Relaxed surfaces of CsI (Pm-3m)

Miller indices refer to the conventional cell with roughly a = 4.5 Å. A slab's termination, or an adsorbate's site, needn't be the most stable one. Unless it was free, the lattice is the bulk crystal's, which may come from another functional.

A (211) slab (16 Cs and 16 I atoms), relaxed in r2SCAN+rVV10:
32
Lattice="7.8574 0 0 0 12.831 0 0 0 31.196" pbc="T T F"
I 4.434 0 8.132
Cs 0.525 0 8.214
I 1.389 3.201 10.022
I 1.389 9.63 10.022
Cs 5.31 3.139 10.09
Cs 5.31 9.692 10.09
I 6.347 6.416 11.828
Cs 2.738 0 11.907
I 6.672 0 11.927
Cs 2.394 6.416 11.878
Cs 0.005 3.212 13.737
Cs 0.005 9.619 13.737
I 3.929 3.2 13.753
I 3.929 9.631 13.753
I 1.358 0 15.619
Cs 5.285 0 15.632
I 1.262 6.416 15.577
Cs 5.191 6.416 15.564
I 6.547 3.215 17.443
I 6.547 9.616 17.443
Cs 2.614 3.204 17.459
Cs 2.614 9.627 17.459
Cs 0.225 0 19.318
I 3.805 6.416 19.269
Cs 7.738 6.416 19.289
I 4.13 0 19.368
Cs 5.166 3.276 21.106
Cs 5.166 9.555 21.106
I 1.23 3.215 21.174
I 1.23 9.616 21.174
Cs 2.094 6.416 22.982
I 6.042 6.416 23.064

A (211) slab (8 Cs and 8 I atoms), relaxed in r2SCAN+rVV10:
16
Lattice="6.4155 0 0 0 7.8574 0 0 0 29.344" pbc="T T F"
I 0 4.197 8.172
Cs 0 0.274 8.25
I 3.208 1.19 10.006
Cs 3.208 5.089 10.042
Cs 0 2.663 11.888
I 0 6.588 11.91
I 3.208 3.894 13.737
Cs 3.208 7.83 13.738
I 0 1.344 15.607
Cs 0 5.265 15.606
I 3.208 6.508 17.434
Cs 3.208 2.575 17.456
Cs 0 0.149 19.302
I 0 4.048 19.338
Cs 3.208 4.964 21.094
I 3.208 1.041 21.172

A (321) slab (13 Cs and 13 I atoms), relaxed in r2SCAN+rVV10:
26
Lattice="7.8574 0 0 2.6191 9.7999 0 0 0 30.929" pbc="T T F"
I 6.909 9.788 8.147
Cs 2.998 9.752 8.227
I 3.964 6.292 9.392
Cs 7.883 6.345 9.469
I 1.16 2.807 10.564
Cs 5.063 2.788 10.602
Cs 5.287 9.093 11.823
I 9.217 9.095 11.843
Cs 2.624 5.601 13.034
I 6.547 5.601 13.048
I 3.908 2.101 14.241
Cs 7.842 2.102 14.236
I 3.929 8.4 15.465
Cs 7.857 8.4 15.465
I 1.33 4.899 16.688
Cs 5.253 4.898 16.693
Cs 2.615 1.398 17.895
I 6.549 1.399 17.881
Cs 2.571 7.707 19.106
I 6.498 7.705 19.086
Cs 8.032 4.212 20.327
I 4.078 4.193 20.365
I 1.274 0.708 21.537
Cs 5.212 0.655 21.46
Cs 4.86 7.048 22.702
I 8.806 7.012 22.782

A (110) slab (5 Cs and 5 I atoms), relaxed in r2SCAN+rVV10:
10
Lattice="4.5365 0 0 0 6.4155 0 0 0 29.211" pbc="T T F"
I 2.268 3.208 8.177
Cs 0 0 8.252
I 2.268 0 11.399
Cs 0 3.208 11.375
Cs 0 0 14.606
I 2.268 3.208 14.606
I 2.268 0 17.812
Cs 0 3.208 17.836
Cs 0 0 20.959
I 2.268 3.208 21.034

A (221) slab (20 Cs and 20 I atoms), relaxed in r2SCAN+rVV10:
40
Lattice="10.1438 0 0 -4.0575 12.1726 0 0 0 31.5015" pbc="T T F"
I 1.004 0.31 8.205
Cs 1.989 3.8 8.954
Cs -0.129 10.331 8.968
I 2.76 7.65 9.571
I 5.114 1.72 9.702
Cs 4.158 11.506 10.291
Cs 5.988 5.402 10.507
I -1.016 3.2 11.209
I -2.984 9.002 11.186
Cs 2.005 0.665 11.941
Cs 0.039 6.782 12.153
I 3.046 4.383 12.736
I 1.028 10.497 12.704
Cs 6.113 2.015 13.445
Cs 4.046 8.134 13.429
I 5.082 11.818 14.193
I 7.066 5.758 14.269
Cs -0.01 3.379 14.989
Cs -2.037 9.465 14.998
I 3.027 1.005 15.704
I 1.03 7.11 15.797
Cs 4.067 4.736 16.512
Cs 2.037 10.823 16.503
I 7.135 2.357 17.232
I 5.062 8.47 17.309
Cs 8.088 6.1 18.057
Cs -4.046 12.154 18.073
I 1.012 3.732 18.766
I -1.028 9.79 18.797
Cs 4.019 1.333 19.349
Cs 2.052 7.45 19.561
I 5.074 4.915 20.292
I 2.984 11.286 20.316
Cs 8.213 2.713 20.994
Cs 5.986 8.782 21.21
I -1.057 6.395 21.799
I 1.297 0.465 21.93
Cs 2.069 4.315 22.548
Cs 0.129 9.957 22.534
I 3.053 7.805 23.297

A (111) slab (12 Cs and 12 I atoms), relaxed in r2SCAN+rVV10:
24
Lattice="6.4155 0 0 0 11.112 0 0 0 32.0947" pbc="T T F"
Cs 0 0.023 8.355
I 3.208 9.442 9.304
I 0 3.556 9.42
Cs 0 7.21 10.709
Cs 3.208 2.026 10.908
I 0 11.062 12.109
I 3.208 5.606 12.18
Cs 0 3.703 13.428
Cs 3.208 9.263 13.396
I 0 7.406 14.72
I 3.208 1.853 14.753
Cs 0 11.084 16.041
Cs 3.208 5.584 16.054
I 0 3.703 17.342
I 3.208 9.262 17.375
Cs 3.208 1.853 18.667
Cs 0 7.405 18.699
I 0 11.062 19.915
I 3.208 5.606 19.986
Cs 0 3.53 21.187
Cs 3.208 9.458 21.385
I 3.208 2 22.674
I 0 7.226 22.791
Cs 3.208 5.533 23.739

A (210) slab (16 Cs and 16 I atoms), relaxed in r2SCAN+rVV10:
32
Lattice="9.0729 0 0 0 10.1438 0 0 0 32.6101" pbc="T T F"
Cs 0 0.53 8.387
I 2.258 3.285 9.235
I 6.815 3.285 9.235
Cs 4.536 6.084 10.337
Cs 0 6.01 10.423
I 2.21 9.082 11.1
I 6.862 9.082 11.1
Cs 4.536 1.941 12.007
Cs 0 2.073 12.29
I 2.289 5.085 13.331
I 6.784 5.085 13.331
Cs 0 8.134 14.279
Cs 4.536 8.147 14.267
I 2.273 1.001 15.253
I 6.799 1.001 15.253
Cs 4.536 4.034 16.282
Cs 0 4.081 16.328
I 2.263 7.114 17.357
I 6.81 7.114 17.357
Cs 0 10.112 18.343
Cs 4.536 10.125 18.331
I 2.247 3.03 19.279
I 6.826 3.03 19.279
Cs 4.536 6.042 20.32
Cs 0 6.174 20.603
I 2.326 9.177 21.51
I 6.747 9.177 21.51
Cs 4.536 2.105 22.187
Cs 0 2.031 22.273
I 2.279 4.83 23.375
I 6.794 4.83 23.375
Cs 4.536 7.585 24.223

A (100) slab (6 Cs and 6 I atoms), relaxed in r2SCAN+rVV10:
12
Lattice="6.4155 0 0 0 6.4155 0 0 0 29.9894" pbc="T T F"
I 3.208 0 8.514
Cs 0 0 10.424
Cs 3.208 3.208 10.424
I 0 3.208 12.556
I 3.208 0 12.876
Cs 0 0 14.995
Cs 3.208 3.208 14.995
I 0 3.208 17.114
I 3.208 0 17.434
Cs 0 0 19.565
Cs 3.208 3.208 19.565
I 0 3.208 21.475

A (321) slab (26 Cs and 26 I atoms), relaxed in r2SCAN+rVV10:
52
Lattice="7.8574 0 0 -2.6191 19.5997 0 0 0 32.1414" pbc="T T F"
I 1.737 19.563 8.15
Cs -2.175 19.528 8.229
I 4.176 6.295 9.371
I -1.182 16.077 9.396
Cs 0.258 6.277 9.452
Cs 2.742 16.118 9.475
I 1.227 2.788 10.566
Cs 5.126 2.786 10.596
I 3.901 12.606 10.61
Cs -0.032 12.642 10.693
I 1.111 9.118 11.772
Cs 5.01 9.101 11.804
Cs 0.102 18.883 11.828
I 4.031 18.885 11.848
Cs 2.636 5.594 13.015
I 6.561 5.588 13.032
I 1.347 15.405 13.069
Cs 5.276 15.399 13.052
Cs 0.001 2.098 14.243
I 3.925 2.097 14.239
Cs 2.609 11.904 14.244
I -1.326 11.905 14.265
Cs -0.04 8.395 15.429
I 3.885 8.398 15.438
I -1.285 18.2 15.48
Cs 2.645 18.204 15.484
I 1.285 4.9 16.662
Cs 5.213 4.895 16.658
Cs 0.04 14.704 16.712
I 3.972 14.701 16.704
Cs 2.618 1.402 17.899
I 6.552 1.403 17.902
I 1.326 11.195 17.877
Cs 5.249 11.195 17.897
Cs 2.581 7.701 19.089
I 6.51 7.695 19.072
I 1.297 17.512 19.109
Cs 5.222 17.506 19.126
Cs -0.102 4.217 20.313
I 3.827 4.214 20.293
Cs 2.847 13.999 20.337
I -1.111 13.982 20.369
Cs 0.032 10.457 21.448
Cs 5.35 0.714 21.545
I 3.956 10.493 21.531
I 1.392 0.712 21.576
I 1.182 7.022 22.745
Cs 5.115 6.982 22.667
Cs -0.258 16.822 22.689
I 3.682 16.804 22.771
Cs 2.175 3.572 23.913
I 6.121 3.537 23.992

A (111) slab (12 Cs and 12 I atoms), relaxed in r2SCAN+rVV10:
24
Lattice="6.4155 0 0 0 11.112 0 0 0 32.0947" pbc="T T F"
I 0 0.004 8.228
Cs 3.208 9.526 9.305
Cs 0 3.486 9.471
I 0 7.219 10.666
I 3.208 2.014 10.858
Cs 0 11.064 12.05
Cs 3.208 5.597 12.25
I 3.208 9.275 13.367
I 0 3.687 13.456
Cs 3.208 1.851 14.739
Cs 0 7.404 14.704
I 0 11.074 16.012
I 3.208 5.594 16.082
Cs 0 3.705 17.356
Cs 3.208 9.263 17.391
I 3.208 1.869 18.639
I 0 7.393 18.728
Cs 0 11.071 19.845
Cs 3.208 5.604 20.045
I 0 3.542 21.237
I 3.208 9.449 21.429
Cs 3.208 2.07 22.624
Cs 0 7.142 22.789
I 3.208 5.552 23.867

A (210) slab (16 Cs and 16 I atoms), relaxed in r2SCAN+rVV10:
32
Lattice="9.0729 0 0 0 10.1438 0 0 0 32.6101" pbc="T T F"
I 2.268 9.561 8.302
Cs 0.072 2.252 9.326
Cs 4.464 2.252 9.326
I 6.805 5.106 10.247
I 2.268 5.049 10.311
Cs 0.104 8.036 11.128
Cs 4.432 8.036 11.128
I 6.805 0.914 12.042
I 2.268 1.051 12.338
Cs 4.554 4.083 13.294
Cs 9.055 4.083 13.294
I 2.268 7.106 14.282
I 6.805 7.126 14.267
Cs 4.539 10.128 15.274
Cs 9.07 10.128 15.274
I 6.805 3.014 16.265
I 2.268 3.073 16.345
Cs 0.003 6.102 17.337
Cs 4.534 6.102 17.337
I 2.268 9.104 18.343
I 6.805 9.124 18.328
Cs 0.017 2.003 19.317
Cs 4.519 2.003 19.317
I 6.805 5.036 20.272
I 2.268 5.172 20.568
Cs 4.641 8.194 21.483
Cs 8.969 8.194 21.483
I 6.805 1.037 22.299
I 2.268 0.98 22.363
Cs 4.609 3.835 23.284
Cs 9.001 3.835 23.284
I 6.805 6.669 24.308

A (100) slab (6 Cs and 6 I atoms), relaxed in r2SCAN+rVV10:
12
Lattice="6.4155 0 0 0 6.4155 0 0 0 29.9894" pbc="T T F"
Cs 0 0 8.669
I 3.208 0 10.45
I 0 3.208 10.45
Cs 3.208 3.208 12.582
Cs 0 0 12.864
I 3.208 0 14.995
I 0 3.208 14.995
Cs 3.208 3.208 17.125
Cs 0 0 17.408
I 3.208 0 19.54
I 0 3.208 19.54
Cs 3.208 3.208 21.321

A (110) slab (7 Cs and 7 I atoms), relaxed in r2SCAN+rVV10 with the first 2 atoms held:
14
Lattice="4.5365 0 0 0 6.4155 0 0 0 35.6265" pbc="T T F"
I 2.268 0 17.813
Cs 0 3.208 17.813
I 2.268 3.208 8.177
Cs 0 0 8.252
I 2.268 0 11.399
Cs 0 3.208 11.375
Cs 0 0 14.606
I 2.268 3.208 14.606
Cs 0 0 21.021
I 2.268 3.208 21.021
I 2.268 0 24.228
Cs 0 3.208 24.251
Cs 0 0 27.374
I 2.268 3.208 27.45
